Relaxed surfaces of BaMn2As2 (I4/mmm)

Miller indices refer to the conventional cell with roughly a = 4.2 Å, c = 13.4 Å. A slab's termination, or an adsorbate's site, needn't be the most stable one. Unless it was free, the lattice is the bulk crystal's, which may come from another functional.

A (001) slab (8 As, 4 Ba and 8 Mn atoms), relaxed in r2SCAN+rVV10:
20
Lattice="5.8521 0 0 0 5.8521 0 0 0 29.1833" pbc="T T F"
Ba 0 0 8.404
As 2.926 0 9.751
As 0 2.926 9.751
Mn 1.484 1.484 11.24
Mn 4.368 1.484 11.24
Mn 1.484 4.368 11.24
Mn 4.368 4.368 11.24
As 0 0 12.685
As 2.926 2.926 12.746
Ba 2.926 0 14.592
Ba 0 2.926 14.592
As 0 0 16.437
As 2.926 2.926 16.498
Mn 1.442 1.442 17.943
Mn 4.41 1.442 17.943
Mn 1.442 4.41 17.943
Mn 4.41 4.41 17.943
As 2.926 0 19.433
As 0 2.926 19.433
Ba 2.926 2.926 20.779

A (001) slab (4 As, 2 Ba and 4 Mn atoms, net moment 0.5 μB), relaxed in r2SCAN+rVV10 with the first 4 atoms held:
10
Lattice="4.1381 0 0 0 4.1381 0 0 0 27.3106" pbc="T T F"
Ba 0 0 12.719
As 2.069 2.069 14.592
Mn 2.069 0 16.065
Mn 0 2.069 16.065
As 0 0 8.204
Mn 2.069 0 9.499
Mn 0 2.069 9.497
As 2.069 2.069 10.962
As 0 0 17.594
Ba 2.069 2.069 19.063
